Relaxed structures: P4/mmm TaRu(101) on P42/mnm MgSb2O6(100)

3 cells of TaRu(101) on 1 of MgSb2O6(100), with [10-1] along [010]; the film is strained by +2.3% and +1.4% in the plane and −2.0% along its normal. The learned potential PET-MAD placed the film on the substrate, for up to three pairs of terminations. DFT then relaxed up to 6 Å on each side of the interface, with the rest of the substrate held and the rest of the film rigid, and the same atoms of each slab alone.

The interface (8 Mg, 48 O, 18 Ru, 16 Sb and 18 Ta atoms), relaxed in r2SCAN+rVV10:
108
Lattice="4.6503 0 0 0 9.2538 0 0 0 44.8" pbc="T T F"
O 2.917 2.961 6.845
O 2.921 6.292 6.846
O 3.145 0 6.975
Mg 2.368 4.627 7.819
Sb 2.409 1.557 7.954
Sb 2.41 7.695 7.953
O 1.311 0 8.679
O 1.269 3.017 8.791
O 1.268 6.237 8.79
O 3.679 1.556 9.43
O 3.696 4.627 9.396
O 3.677 7.698 9.431
Mg 0.024 0 10.308
Sb 4.636 3.082 10.281
Sb 4.635 6.173 10.28
O 0.942 1.589 11.191
O 0.886 4.628 11.158
O 0.942 7.665 11.191
O 3.221 0.001 11.746
O 3.256 3.043 11.709
O 3.256 6.211 11.71
Sb 2.325 1.55 12.624
Mg 2.325 4.627 12.624
Sb 2.325 7.703 12.624
O 1.437 0 13.513
O 1.404 3.041 13.545
O 1.404 6.212 13.545
O 3.729 1.585 14.029
O 3.729 7.668 14.029
O 3.762 4.627 14.061
Mg 0 0 14.95
Sb 0 3.076 14.95
Sb 0 6.177 14.95
O 0.888 4.627 15.838
O 0.921 1.585 15.87
O 0.921 7.668 15.87
O 3.213 0 16.387
O 3.246 3.041 16.354
O 3.246 6.212 16.354
Sb 2.325 1.55 17.275
Mg 2.325 4.627 17.275
Sb 2.325 7.703 17.275
O 1.437 0 18.163
O 1.404 3.041 18.196
O 1.404 6.212 18.196
O 3.729 1.585 18.679
O 3.762 4.627 18.712
O 3.729 7.668 18.679
Mg 0 0 19.6
Sb 0 3.076 19.6
Sb 0 6.177 19.6
O 0.881 4.627 20.498
O 0.906 1.589 20.555
O 0.907 7.665 20.555
O 3.177 0 21.001
O 3.251 3.028 21.008
O 3.251 6.225 21.008
Sb 2.34 1.538 21.923
Mg 2.311 4.627 21.905
Sb 2.34 7.716 21.924
O 1.475 0 22.879
O 1.487 3.003 22.929
O 1.487 6.25 22.929
O 3.855 4.627 23.194
O 3.765 1.476 23.335
O 3.765 7.778 23.337
Sb 4.57 3.06 24.221
Sb 4.57 6.194 24.222
Mg 0.129 0.001 24.342
O 1.518 1.479 25.714
O 1.52 7.758 25.716
O 1.579 4.619 25.805
Ta 2.461 9.246 26.838
Ta 2.437 3.062 26.852
Ta 2.437 6.176 26.853
Ru 4.585 1.505 27.156
Ru 4.598 4.619 27.205
Ru 4.585 7.732 27.157
Ru 2.345 1.53 29.07
Ru 2.364 4.619 29.086
Ru 2.346 7.71 29.071
Ta 0.124 3.079 29.236
Ta 0.125 6.159 29.237
Ta 0.11 9.246 29.224
Ta 2.847 3.074 31.345
Ta 2.847 6.164 31.345
Ta 2.846 9.246 31.347
Ru 0.581 1.535 31.548
Ru 0.59 4.619 31.543
Ru 0.581 7.703 31.548
Ru 2.924 1.534 33.637
Ta 0.599 3.076 33.637
Ru 2.924 4.619 33.637
Ta 0.599 6.161 33.637
Ru 2.924 7.703 33.637
Ta 0.599 9.245 33.637
Ru 0.663 1.536 35.854
Ta 2.979 3.077 35.897
Ru 0.663 4.62 35.854
Ta 2.979 6.162 35.897
Ru 0.663 7.705 35.854
Ta 2.979 9.246 35.897
Ru 2.995 1.535 37.895
Ru 2.995 4.62 37.895
Ru 2.995 7.704 37.895
Ta 0.654 3.079 38.07
Ta 0.654 6.164 38.07
Ta 0.654 9.248 38.07

The strained slab of P4/mmm TaRu(101) alone (18 Ru and 18 Ta atoms), relaxed in r2SCAN+rVV10:
36
Lattice="4.6503 0 0 0 9.2538 0 0 0 25.6" pbc="T T F"
Ta 2.476 3.081 7.238
Ta 2.476 6.166 7.238
Ta 2.476 9.251 7.238
Ru 0.161 1.539 7.434
Ru 0.161 4.623 7.434
Ru 0.161 7.708 7.434
Ru 2.47 1.539 9.43
Ta 0.151 3.081 9.439
Ru 2.47 4.623 9.43
Ta 0.151 6.166 9.439
Ru 2.47 7.708 9.43
Ta 0.151 9.25 9.439
Ru 0.147 1.539 11.57
Ru 0.147 4.623 11.57
Ru 0.147 7.708 11.57
Ta 2.525 3.081 11.745
Ta 2.524 6.166 11.745
Ta 2.524 9.25 11.745
Ru 3.008 1.539 13.903
Ta 0.683 3.081 13.903
Ru 3.008 4.624 13.903
Ta 0.683 6.166 13.903
Ru 3.008 7.708 13.903
Ta 0.683 9.251 13.903
Ru 0.748 1.541 16.119
Ru 0.748 4.625 16.119
Ru 0.748 7.71 16.119
Ta 3.063 3.083 16.162
Ta 3.063 6.167 16.162
Ta 3.063 9.252 16.162
Ru 3.08 1.54 18.16
Ru 3.08 4.625 18.16
Ru 3.08 7.709 18.16
Ta 0.739 0 18.335
Ta 0.739 3.085 18.335
Ta 0.739 6.169 18.335
